Relaxed surfaces of Mg4FeRh6P6 (Im-3m)

Miller indices refer to the conventional cell with roughly a = 7.9 Å. A slab's termination, or an adsorbate's site, needn't be the most stable one. Unless it was free, the lattice is the bulk crystal's, which may come from another functional.

A (111) slab (8 Fe, 32 Mg, 48 P and 48 Rh atoms), relaxed in RPBE with the first 66 atoms held:
136
Lattice="11.1451 0 0 0 19.3039 0 0 0 23.4399" pbc="T T F"
P 3.835 2.214 10.301
P 7.31 2.214 10.301
P 5.573 5.223 10.301
P 1.737 11.866 10.301
P 9.408 11.866 10.301
P 0 14.875 10.301
Mg 0 0 10.582
Rh 2.786 0 10.582
Mg 5.573 0 10.582
Rh 8.359 0 10.582
Rh 1.393 2.413 10.582
Rh 9.752 2.413 10.582
Mg 2.786 4.826 10.582
Mg 8.359 4.826 10.582
Rh 4.179 7.239 10.582
Rh 6.966 7.239 10.582
Mg 0 9.652 10.582
Rh 2.786 9.652 10.582
Mg 5.573 9.652 10.582
Rh 8.359 9.652 10.582
Rh 4.179 12.065 10.582
Rh 6.966 12.065 10.582
Mg 2.786 14.478 10.582
Mg 8.359 14.478 10.582
Rh 1.393 16.891 10.582
Rh 9.752 16.891 10.582
P 0 4.429 10.863
P 1.737 7.438 10.863
P 9.408 7.438 10.863
P 5.573 14.081 10.863
P 3.835 17.09 10.863
P 7.31 17.09 10.863
Fe 5.573 3.217 11.72
Fe 0 12.869 11.72
P 0 2.006 12.576
P 3.835 8.649 12.576
P 7.31 8.649 12.576
P 5.573 11.658 12.576
P 1.737 18.301 12.576
P 9.408 18.301 12.576
Mg 2.786 1.609 12.857
Mg 8.359 1.609 12.857
Rh 1.393 4.022 12.857
Rh 9.752 4.022 12.857
Mg 0 6.435 12.857
Rh 2.786 6.435 12.857
Mg 5.573 6.435 12.857
Rh 8.359 6.435 12.857
Rh 1.393 8.848 12.857
Rh 9.752 8.848 12.857
Mg 2.786 11.261 12.857
Mg 8.359 11.261 12.857
Rh 4.179 13.674 12.857
Rh 6.966 13.674 12.857
Mg 0 16.087 12.857
Rh 2.786 16.087 12.857
Mg 5.573 16.087 12.857
Rh 8.359 16.087 12.857
Rh 4.179 18.5 12.857
Rh 6.966 18.5 12.857
P 5.573 1.211 13.138
P 3.835 4.22 13.138
P 7.31 4.22 13.138
P 0 10.863 13.138
P 1.737 13.872 13.138
P 9.408 13.872 13.138
Fe 0 19.296 7.757
Mg 5.573 3.197 7.975
Mg 0 12.884 7.968
P 1.832 5.382 8.088
P 9.313 5.382 8.088
P 0 8.536 8.087
P 3.746 15.023 8.071
P 7.399 15.023 8.071
P 5.573 18.208 8.08
Rh 2.72 3.208 8.34
Rh 8.425 3.208 8.34
Mg 0 3.394 8.308
Mg 2.692 7.984 8.309
Mg 8.454 7.984 8.309
Mg 5.573 12.986 8.305
Rh 1.421 15.345 8.341
Rh 9.724 15.345 8.341
Mg 2.944 17.607 8.306
Mg 8.201 17.607 8.306
Rh 4.169 0.757 8.361
Rh 6.976 0.757 8.361
Rh 4.138 5.593 8.394
Rh 7.007 5.593 8.394
Rh 1.373 10.427 8.376
Rh 9.772 10.427 8.376
Rh 2.777 12.923 8.398
Rh 8.368 12.923 8.398
P 5.573 7.496 8.537
P 3.728 10.735 8.545
P 7.417 10.735 8.545
P 1.764 1.007 8.588
P 9.381 1.007 8.588
P 0 17.279 8.594
Fe 0 6.412 9.474
Fe 5.573 16.116 9.475
Fe 5.573 9.674 13.966
Fe 0 19.275 13.965
P 5.573 18.112 14.846
P 1.845 5.352 14.895
P 9.3 5.352 14.895
P 0 8.59 14.903
P 3.808 15.08 14.852
P 7.337 15.08 14.852
Rh 2.795 3.164 15.042
Rh 8.35 3.164 15.042
Rh 1.434 10.494 15.046
Rh 9.711 10.494 15.046
Rh 4.152 0.742 15.099
Rh 6.993 0.742 15.099
Mg 0 3.1 15.135
Rh 4.199 5.659 15.064
Rh 6.946 5.659 15.064
Mg 2.881 8.103 15.131
Mg 8.264 8.103 15.131
Mg 5.573 12.693 15.132
Rh 2.852 12.879 15.1
Rh 8.293 12.879 15.1
Rh 1.403 15.33 15.079
Rh 9.742 15.33 15.079
Mg 2.629 17.783 15.134
Mg 8.516 17.783 15.134
P 1.827 1.063 15.369
P 9.318 1.063 15.369
P 5.573 7.551 15.353
P 3.741 10.704 15.352
P 7.404 10.704 15.352
P 0 17.182 15.36
Mg 5.573 3.202 15.472
Mg 0 12.889 15.465
Fe 5.573 16.094 15.683

A (111) slab (8 Fe, 32 Mg, 48 P and 48 Rh atoms), relaxed in RPBE with the first 95 atoms held:
136
Lattice="11.1451 0 0 0 19.3039 0 0 0 23.4399" pbc="T T F"
Fe 0 19.296 6.507
Mg 5.573 3.197 6.725
Mg 0 12.884 6.718
P 1.832 5.382 6.838
P 9.313 5.382 6.838
P 0 8.536 6.837
P 3.746 15.023 6.821
P 7.399 15.023 6.821
P 5.573 18.208 6.83
Rh 4.169 0.757 7.111
Rh 6.976 0.757 7.111
Rh 2.72 3.208 7.09
Rh 8.425 3.208 7.09
Mg 0 3.394 7.058
Rh 4.138 5.593 7.144
Rh 7.007 5.593 7.144
Mg 2.692 7.984 7.059
Mg 8.454 7.984 7.059
Rh 1.373 10.427 7.126
Rh 9.772 10.427 7.126
Rh 2.777 12.923 7.148
Rh 8.368 12.923 7.148
Mg 5.573 12.986 7.055
Rh 1.421 15.345 7.091
Rh 9.724 15.345 7.091
Mg 2.944 17.607 7.056
Mg 8.201 17.607 7.056
P 1.764 1.007 7.338
P 9.381 1.007 7.338
P 5.573 7.496 7.287
P 3.728 10.735 7.295
P 7.417 10.735 7.295
P 0 17.279 7.344
Fe 0 6.412 8.224
Fe 5.573 16.116 8.225
P 3.835 2.214 9.051
P 7.31 2.214 9.051
P 5.573 5.223 9.051
P 1.737 11.866 9.051
P 9.408 11.866 9.051
P 0 14.875 9.051
Mg 0 0 9.332
Rh 2.786 0 9.332
Mg 5.573 0 9.332
Rh 8.359 0 9.332
Rh 1.393 2.413 9.332
Rh 9.752 2.413 9.332
Mg 2.786 4.826 9.332
Mg 8.359 4.826 9.332
Rh 4.179 7.239 9.332
Rh 6.966 7.239 9.332
Mg 0 9.652 9.332
Rh 2.786 9.652 9.332
Mg 5.573 9.652 9.332
Rh 8.359 9.652 9.332
Rh 4.179 12.065 9.332
Rh 6.966 12.065 9.332
Mg 2.786 14.478 9.332
Mg 8.359 14.478 9.332
Rh 1.393 16.891 9.332
Rh 9.752 16.891 9.332
P 0 4.429 9.613
P 1.737 7.438 9.613
P 9.408 7.438 9.613
P 5.573 14.081 9.613
P 3.835 17.09 9.613
P 7.31 17.09 9.613
Fe 5.573 3.217 10.47
Fe 0 12.869 10.47
P 0 2.006 11.326
P 3.835 8.649 11.326
P 7.31 8.649 11.326
P 5.573 11.658 11.326
P 1.737 18.301 11.326
P 9.408 18.301 11.326
Mg 2.786 1.609 11.607
Mg 8.359 1.609 11.607
Rh 1.393 4.022 11.607
Rh 9.752 4.022 11.607
Mg 0 6.435 11.607
Rh 2.786 6.435 11.607
Mg 5.573 6.435 11.607
Rh 8.359 6.435 11.607
Rh 1.393 8.848 11.607
Rh 9.752 8.848 11.607
Mg 2.786 11.261 11.607
Mg 8.359 11.261 11.607
Rh 4.179 13.674 11.607
Rh 6.966 13.674 11.607
Mg 0 16.087 11.607
Rh 2.786 16.087 11.607
Mg 5.573 16.087 11.607
Rh 8.359 16.087 11.607
Rh 4.179 18.5 11.607
Rh 6.966 18.5 11.607
P 5.573 1.204 11.995
P 3.84 4.228 11.964
P 7.305 4.228 11.964
P 0 10.868 11.951
P 1.742 13.867 11.983
P 9.404 13.867 11.983
Fe 5.573 9.674 12.712
Fe 0 19.276 12.711
P 3.813 15.082 13.608
P 7.332 15.082 13.608
P 5.573 18.106 13.604
P 1.84 5.355 13.65
P 9.305 5.355 13.65
P 0 8.585 13.658
Rh 2.785 3.16 13.816
Rh 8.36 3.16 13.816
Rh 4.197 5.672 13.84
Rh 6.948 5.672 13.84
Rh 1.441 10.489 13.816
Rh 9.704 10.489 13.816
Rh 4.142 0.732 13.88
Rh 7.003 0.732 13.88
Mg 0 3.114 13.888
Mg 2.87 8.099 13.883
Mg 8.275 8.099 13.883
Mg 5.573 12.7 13.882
Rh 2.863 12.875 13.878
Rh 8.282 12.875 13.878
Rh 1.406 15.341 13.856
Rh 9.739 15.341 13.856
Mg 2.637 17.778 13.885
Mg 8.508 17.778 13.885
P 1.812 1.056 14.113
P 9.333 1.056 14.113
P 5.573 7.567 14.1
P 3.752 10.697 14.1
P 7.394 10.697 14.1
P 0 17.198 14.105
Mg 5.573 3.206 14.28
Mg 0 12.888 14.276
Fe 5.573 16.094 14.445

A (111) slab with O added as an adsorbate (8 Fe, 32 Mg, 1 O, 48 P and 48 Rh atoms), relaxed in RPBE with the first 95 atoms held:
137
Lattice="11.1451 0 0 0 19.3039 0 0 0 23.4399" pbc="T T F"
Fe 0 19.296 6.507
Mg 5.573 3.197 6.725
Mg 0 12.884 6.718
P 1.832 5.382 6.838
P 9.313 5.382 6.838
P 0 8.536 6.837
P 3.746 15.023 6.821
P 7.399 15.023 6.821
P 5.573 18.208 6.83
Rh 4.169 0.757 7.111
Rh 6.976 0.757 7.111
Rh 2.72 3.208 7.09
Rh 8.425 3.208 7.09
Mg 0 3.394 7.058
Rh 4.138 5.593 7.144
Rh 7.007 5.593 7.144
Mg 2.692 7.984 7.059
Mg 8.454 7.984 7.059
Rh 1.373 10.427 7.126
Rh 9.772 10.427 7.126
Rh 2.777 12.923 7.148
Rh 8.368 12.923 7.148
Mg 5.573 12.986 7.055
Rh 1.421 15.345 7.091
Rh 9.724 15.345 7.091
Mg 2.944 17.607 7.056
Mg 8.201 17.607 7.056
P 1.764 1.007 7.338
P 9.381 1.007 7.338
P 5.573 7.496 7.287
P 3.728 10.735 7.295
P 7.417 10.735 7.295
P 0 17.279 7.344
Fe 0 6.412 8.224
Fe 5.573 16.116 8.225
P 3.835 2.214 9.051
P 7.31 2.214 9.051
P 5.573 5.223 9.051
P 1.737 11.866 9.051
P 9.408 11.866 9.051
P 0 14.875 9.051
Mg 0 0 9.332
Rh 2.786 0 9.332
Mg 5.573 0 9.332
Rh 8.359 0 9.332
Rh 1.393 2.413 9.332
Rh 9.752 2.413 9.332
Mg 2.786 4.826 9.332
Mg 8.359 4.826 9.332
Rh 4.179 7.239 9.332
Rh 6.966 7.239 9.332
Mg 0 9.652 9.332
Rh 2.786 9.652 9.332
Mg 5.573 9.652 9.332
Rh 8.359 9.652 9.332
Rh 4.179 12.065 9.332
Rh 6.966 12.065 9.332
Mg 2.786 14.478 9.332
Mg 8.359 14.478 9.332
Rh 1.393 16.891 9.332
Rh 9.752 16.891 9.332
P 0 4.429 9.613
P 1.737 7.438 9.613
P 9.408 7.438 9.613
P 5.573 14.081 9.613
P 3.835 17.09 9.613
P 7.31 17.09 9.613
Fe 5.573 3.217 10.47
Fe 0 12.869 10.47
P 0 2.006 11.326
P 3.835 8.649 11.326
P 7.31 8.649 11.326
P 5.573 11.658 11.326
P 1.737 18.301 11.326
P 9.408 18.301 11.326
Mg 2.786 1.609 11.607
Mg 8.359 1.609 11.607
Rh 1.393 4.022 11.607
Rh 9.752 4.022 11.607
Mg 0 6.435 11.607
Rh 2.786 6.435 11.607
Mg 5.573 6.435 11.607
Rh 8.359 6.435 11.607
Rh 1.393 8.848 11.607
Rh 9.752 8.848 11.607
Mg 2.786 11.261 11.607
Mg 8.359 11.261 11.607
Rh 4.179 13.674 11.607
Rh 6.966 13.674 11.607
Mg 0 16.087 11.607
Rh 2.786 16.087 11.607
Mg 5.573 16.087 11.607
Rh 8.359 16.087 11.607
Rh 4.179 18.5 11.607
Rh 6.966 18.5 11.607
P 0 10.928 11.895
P 5.573 1.205 11.995
P 3.844 4.23 11.958
P 7.301 4.23 11.958
P 1.745 13.877 11.99
P 9.4 13.877 11.99
Fe 5.573 9.679 12.716
Fe 0 19.268 12.719
P 1.859 5.324 13.642
P 9.286 5.324 13.642
P 0 8.757 13.599
P 3.814 15.1 13.609
P 7.332 15.1 13.609
P 5.573 18.105 13.601
Rh 2.798 3.148 13.808
Rh 8.347 3.148 13.808
Rh 4.199 5.676 13.843
Rh 6.946 5.676 13.843
Rh 1.448 10.55 13.779
Rh 9.697 10.55 13.779
Rh 4.145 0.727 13.883
Rh 7 0.727 13.883
Mg 0 3.112 13.89
Mg 2.846 8.091 13.912
Mg 8.299 8.091 13.912
Mg 5.573 12.717 13.887
Rh 2.872 12.899 13.889
Rh 8.274 12.899 13.889
Rh 1.405 15.357 13.862
Rh 9.74 15.357 13.862
Mg 2.641 17.781 13.886
Mg 8.504 17.781 13.886
P 1.814 1.053 14.118
P 9.331 1.053 14.118
P 5.573 7.574 14.094
P 3.759 10.711 14.1
P 7.386 10.711 14.1
P 0 17.211 14.097
Mg 5.573 3.209 14.286
Mg 0 12.93 14.302
Fe 5.573 16.101 14.452
O 0 7.662 14.683

A (111) slab with O added as an adsorbate (8 Fe, 32 Mg, 1 O, 48 P and 48 Rh atoms), relaxed in RPBE with the first 95 atoms held:
137
Lattice="11.1451 0 0 0 19.3039 0 0 0 23.4399" pbc="T T F"
Fe 0 19.296 6.507
Mg 5.573 3.197 6.725
Mg 0 12.884 6.718
P 1.832 5.382 6.838
P 9.313 5.382 6.838
P 0 8.536 6.837
P 3.746 15.023 6.821
P 7.399 15.023 6.821
P 5.573 18.208 6.83
Rh 4.169 0.757 7.111
Rh 6.976 0.757 7.111
Rh 2.72 3.208 7.09
Rh 8.425 3.208 7.09
Mg 0 3.394 7.058
Rh 4.138 5.593 7.144
Rh 7.007 5.593 7.144
Mg 2.692 7.984 7.059
Mg 8.454 7.984 7.059
Rh 1.373 10.427 7.126
Rh 9.772 10.427 7.126
Rh 2.777 12.923 7.148
Rh 8.368 12.923 7.148
Mg 5.573 12.986 7.055
Rh 1.421 15.345 7.091
Rh 9.724 15.345 7.091
Mg 2.944 17.607 7.056
Mg 8.201 17.607 7.056
P 1.764 1.007 7.338
P 9.381 1.007 7.338
P 5.573 7.496 7.287
P 3.728 10.735 7.295
P 7.417 10.735 7.295
P 0 17.279 7.344
Fe 0 6.412 8.224
Fe 5.573 16.116 8.225
P 3.835 2.214 9.051
P 7.31 2.214 9.051
P 5.573 5.223 9.051
P 1.737 11.866 9.051
P 9.408 11.866 9.051
P 0 14.875 9.051
Mg 0 0 9.332
Rh 2.786 0 9.332
Mg 5.573 0 9.332
Rh 8.359 0 9.332
Rh 1.393 2.413 9.332
Rh 9.752 2.413 9.332
Mg 2.786 4.826 9.332
Mg 8.359 4.826 9.332
Rh 4.179 7.239 9.332
Rh 6.966 7.239 9.332
Mg 0 9.652 9.332
Rh 2.786 9.652 9.332
Mg 5.573 9.652 9.332
Rh 8.359 9.652 9.332
Rh 4.179 12.065 9.332
Rh 6.966 12.065 9.332
Mg 2.786 14.478 9.332
Mg 8.359 14.478 9.332
Rh 1.393 16.891 9.332
Rh 9.752 16.891 9.332
P 0 4.429 9.613
P 1.737 7.438 9.613
P 9.408 7.438 9.613
P 5.573 14.081 9.613
P 3.835 17.09 9.613
P 7.31 17.09 9.613
Fe 5.573 3.217 10.47
Fe 0 12.869 10.47
P 0 2.006 11.326
P 3.835 8.649 11.326
P 7.31 8.649 11.326
P 5.573 11.658 11.326
P 1.737 18.301 11.326
P 9.408 18.301 11.326
Mg 2.786 1.609 11.607
Mg 8.359 1.609 11.607
Rh 1.393 4.022 11.607
Rh 9.752 4.022 11.607
Mg 0 6.435 11.607
Rh 2.786 6.435 11.607
Mg 5.573 6.435 11.607
Rh 8.359 6.435 11.607
Rh 1.393 8.848 11.607
Rh 9.752 8.848 11.607
Mg 2.786 11.261 11.607
Mg 8.359 11.261 11.607
Rh 4.179 13.674 11.607
Rh 6.966 13.674 11.607
Mg 0 16.087 11.607
Rh 2.786 16.087 11.607
Mg 5.573 16.087 11.607
Rh 8.359 16.087 11.607
Rh 4.179 18.5 11.607
Rh 6.966 18.5 11.607
P 3.872 4.213 11.943
P 0.002 10.874 11.94
P 5.571 1.199 11.992
P 7.307 4.246 11.96
P 1.742 13.868 11.983
P 9.404 13.866 11.983
Fe 5.573 9.629 12.721
Fe 0.004 19.298 12.717
P 1.875 5.352 13.636
P 3.816 15.086 13.609
P 7.331 15.085 13.608
P 5.574 18.112 13.611
P 9.314 5.379 13.652
P 0.011 8.601 13.663
Rh 2.755 3.142 13.822
Rh 8.348 3.196 13.822
Rh 4.268 5.563 13.773
Rh 1.442 10.515 13.805
Rh 9.713 10.502 13.811
Rh 4.131 0.72 13.885
Rh 7.004 0.739 13.881
Mg 11.136 3.131 13.884
Rh 6.942 5.721 13.876
Mg 8.401 8.069 13.925
Mg 5.579 12.697 13.886
Rh 2.872 12.881 13.874
Rh 8.284 12.878 13.877
Rh 1.405 15.342 13.857
Rh 9.738 15.345 13.855
Mg 2.644 17.762 13.887
Mg 8.514 17.787 13.882
Mg 2.72 8.051 14.003
P 1.806 1.04 14.101
P 9.32 1.087 14.116
P 5.618 7.698 14.057
P 3.748 10.701 14.083
P 7.412 10.692 14.116
P 0 17.198 14.115
Mg 5.574 3.166 14.292
Mg 0.003 12.9 14.278
Fe 5.574 16.097 14.447
O 4.364 7.549 15.09

A (111) slab with O added as an adsorbate (8 Fe, 32 Mg, 1 O, 48 P and 48 Rh atoms), relaxed in RPBE with the first 95 atoms held:
137
Lattice="11.1451 0 0 0 19.3039 0 0 0 23.4399" pbc="T T F"
Fe 0 19.296 6.507
Mg 5.573 3.197 6.725
Mg 0 12.884 6.718
P 1.832 5.382 6.838
P 9.313 5.382 6.838
P 0 8.536 6.837
P 3.746 15.023 6.821
P 7.399 15.023 6.821
P 5.573 18.208 6.83
Rh 4.169 0.757 7.111
Rh 6.976 0.757 7.111
Rh 2.72 3.208 7.09
Rh 8.425 3.208 7.09
Mg 0 3.394 7.058
Rh 4.138 5.593 7.144
Rh 7.007 5.593 7.144
Mg 2.692 7.984 7.059
Mg 8.454 7.984 7.059
Rh 1.373 10.427 7.126
Rh 9.772 10.427 7.126
Rh 2.777 12.923 7.148
Rh 8.368 12.923 7.148
Mg 5.573 12.986 7.055
Rh 1.421 15.345 7.091
Rh 9.724 15.345 7.091
Mg 2.944 17.607 7.056
Mg 8.201 17.607 7.056
P 1.764 1.007 7.338
P 9.381 1.007 7.338
P 5.573 7.496 7.287
P 3.728 10.735 7.295
P 7.417 10.735 7.295
P 0 17.279 7.344
Fe 0 6.412 8.224
Fe 5.573 16.116 8.225
P 3.835 2.214 9.051
P 7.31 2.214 9.051
P 5.573 5.223 9.051
P 1.737 11.866 9.051
P 9.408 11.866 9.051
P 0 14.875 9.051
Mg 0 0 9.332
Rh 2.786 0 9.332
Mg 5.573 0 9.332
Rh 8.359 0 9.332
Rh 1.393 2.413 9.332
Rh 9.752 2.413 9.332
Mg 2.786 4.826 9.332
Mg 8.359 4.826 9.332
Rh 4.179 7.239 9.332
Rh 6.966 7.239 9.332
Mg 0 9.652 9.332
Rh 2.786 9.652 9.332
Mg 5.573 9.652 9.332
Rh 8.359 9.652 9.332
Rh 4.179 12.065 9.332
Rh 6.966 12.065 9.332
Mg 2.786 14.478 9.332
Mg 8.359 14.478 9.332
Rh 1.393 16.891 9.332
Rh 9.752 16.891 9.332
P 0 4.429 9.613
P 1.737 7.438 9.613
P 9.408 7.438 9.613
P 5.573 14.081 9.613
P 3.835 17.09 9.613
P 7.31 17.09 9.613
Fe 5.573 3.217 10.47
Fe 0 12.869 10.47
P 0 2.006 11.326
P 3.835 8.649 11.326
P 7.31 8.649 11.326
P 5.573 11.658 11.326
P 1.737 18.301 11.326
P 9.408 18.301 11.326
Mg 2.786 1.609 11.607
Mg 8.359 1.609 11.607
Rh 1.393 4.022 11.607
Rh 9.752 4.022 11.607
Mg 0 6.435 11.607
Rh 2.786 6.435 11.607
Mg 5.573 6.435 11.607
Rh 8.359 6.435 11.607
Rh 1.393 8.848 11.607
Rh 9.752 8.848 11.607
Mg 2.786 11.261 11.607
Mg 8.359 11.261 11.607
Rh 4.179 13.674 11.607
Rh 6.966 13.674 11.607
Mg 0 16.087 11.607
Rh 2.786 16.087 11.607
Mg 5.573 16.087 11.607
Rh 8.359 16.087 11.607
Rh 4.179 18.5 11.607
Rh 6.966 18.5 11.607
P 3.844 4.19 11.918
P 7.303 4.207 11.932
P 5.571 1.191 11.994
P 11.143 10.859 11.952
P 1.723 13.881 11.968
P 9.407 13.869 11.979
Fe 5.545 9.901 12.742
Fe 11.135 19.275 12.736
P 1.822 5.342 13.632
P 9.366 5.337 13.645
P 3.804 15.129 13.605
P 7.334 15.093 13.609
P 5.573 18.108 13.61
P 0.022 8.598 13.658
Rh 2.739 3.096 13.802
Rh 8.389 3.132 13.809
Rh 1.444 10.51 13.818
Rh 9.697 10.487 13.818
Rh 1.379 15.38 13.846
Rh 4.127 0.708 13.886
Rh 7.018 0.717 13.884
Mg 0.001 3.099 13.897
Rh 4.189 5.46 13.889
Rh 6.994 5.583 13.869
Mg 8.314 8.048 13.869
Mg 3.083 8.159 13.859
Mg 5.576 12.782 13.886
Rh 8.294 12.896 13.883
Rh 2.818 12.968 13.88
Rh 9.737 15.356 13.852
Mg 2.635 17.768 13.894
Mg 8.49 17.762 13.894
P 1.789 1.014 14.108
P 9.339 1.032 14.107
P 7.389 10.746 14.081
P 3.719 10.878 14.095
P 11.125 17.223 14.109
Mg 5.588 3.1 14.271
O 5.136 8.52 14.295
Mg 11.133 12.899 14.271
Fe 5.575 16.098 14.449
P 5.545 7.019 14.706

A (111) slab with CO added as an adsorbate (1 C, 8 Fe, 32 Mg, 1 O, 48 P and 48 Rh atoms), relaxed in RPBE with the first 95 atoms held:
138
Lattice="11.1451 0 0 0 19.3039 0 0 0 23.4399" pbc="T T F"
Fe 0 19.296 6.507
Mg 5.573 3.197 6.725
Mg 0 12.884 6.718
P 1.832 5.382 6.838
P 9.313 5.382 6.838
P 0 8.536 6.837
P 3.746 15.023 6.821
P 7.399 15.023 6.821
P 5.573 18.208 6.83
Rh 4.169 0.757 7.111
Rh 6.976 0.757 7.111
Rh 2.72 3.208 7.09
Rh 8.425 3.208 7.09
Mg 0 3.394 7.058
Rh 4.138 5.593 7.144
Rh 7.007 5.593 7.144
Mg 2.692 7.984 7.059
Mg 8.454 7.984 7.059
Rh 1.373 10.427 7.126
Rh 9.772 10.427 7.126
Rh 2.777 12.923 7.148
Rh 8.368 12.923 7.148
Mg 5.573 12.986 7.055
Rh 1.421 15.345 7.091
Rh 9.724 15.345 7.091
Mg 2.944 17.607 7.056
Mg 8.201 17.607 7.056
P 1.764 1.007 7.338
P 9.381 1.007 7.338
P 5.573 7.496 7.287
P 3.728 10.735 7.295
P 7.417 10.735 7.295
P 0 17.279 7.344
Fe 0 6.412 8.224
Fe 5.573 16.116 8.225
P 3.835 2.214 9.051
P 7.31 2.214 9.051
P 5.573 5.223 9.051
P 1.737 11.866 9.051
P 9.408 11.866 9.051
P 0 14.875 9.051
Mg 0 0 9.332
Rh 2.786 0 9.332
Mg 5.573 0 9.332
Rh 8.359 0 9.332
Rh 1.393 2.413 9.332
Rh 9.752 2.413 9.332
Mg 2.786 4.826 9.332
Mg 8.359 4.826 9.332
Rh 4.179 7.239 9.332
Rh 6.966 7.239 9.332
Mg 0 9.652 9.332
Rh 2.786 9.652 9.332
Mg 5.573 9.652 9.332
Rh 8.359 9.652 9.332
Rh 4.179 12.065 9.332
Rh 6.966 12.065 9.332
Mg 2.786 14.478 9.332
Mg 8.359 14.478 9.332
Rh 1.393 16.891 9.332
Rh 9.752 16.891 9.332
P 0 4.429 9.613
P 1.737 7.438 9.613
P 9.408 7.438 9.613
P 5.573 14.081 9.613
P 3.835 17.09 9.613
P 7.31 17.09 9.613
Fe 5.573 3.217 10.47
Fe 0 12.869 10.47
P 0 2.006 11.326
P 3.835 8.649 11.326
P 7.31 8.649 11.326
P 5.573 11.658 11.326
P 1.737 18.301 11.326
P 9.408 18.301 11.326
Mg 2.786 1.609 11.607
Mg 8.359 1.609 11.607
Rh 1.393 4.022 11.607
Rh 9.752 4.022 11.607
Mg 0 6.435 11.607
Rh 2.786 6.435 11.607
Mg 5.573 6.435 11.607
Rh 8.359 6.435 11.607
Rh 1.393 8.848 11.607
Rh 9.752 8.848 11.607
Mg 2.786 11.261 11.607
Mg 8.359 11.261 11.607
Rh 4.179 13.674 11.607
Rh 6.966 13.674 11.607
Mg 0 16.087 11.607
Rh 2.786 16.087 11.607
Mg 5.573 16.087 11.607
Rh 8.359 16.087 11.607
Rh 4.179 18.5 11.607
Rh 6.966 18.5 11.607
P 5.573 1.203 11.985
P 3.838 4.227 11.969
P 7.307 4.227 11.969
P 0 10.863 11.962
P 1.742 13.87 11.976
P 9.403 13.869 11.976
Fe 5.573 9.668 12.701
Fe 0.001 19.285 12.696
P 1.837 5.364 13.648
P 9.307 5.365 13.647
P 0 8.562 13.646
P 3.744 15.045 13.666
P 7.401 15.046 13.665
P 5.573 18.162 13.661
Rh 2.775 3.168 13.825
Rh 8.37 3.169 13.825
Rh 4.197 5.671 13.839
Rh 6.948 5.671 13.839
Rh 1.437 10.47 13.828
Rh 9.708 10.47 13.828
Rh 1.388 15.336 13.848
Rh 9.757 15.336 13.848
Rh 4.138 0.755 13.861
Rh 7.008 0.756 13.861
Mg 0 3.11 13.89
Mg 2.877 8.097 13.886
Mg 8.267 8.097 13.886
Mg 5.572 12.741 13.915
Rh 2.839 12.855 13.859
Rh 8.305 12.855 13.859
Mg 2.671 17.76 13.915
Mg 8.474 17.76 13.915
P 1.811 1.05 14.105
P 9.335 1.05 14.105
P 5.573 7.565 14.101
P 3.756 10.696 14.097
P 7.388 10.696 14.097
P 0 17.213 14.096
Mg 5.573 3.214 14.287
Mg -0.001 12.874 14.295
Fe 5.572 16.065 14.377
C 5.571 16.046 16.147
O 5.572 16.046 17.315
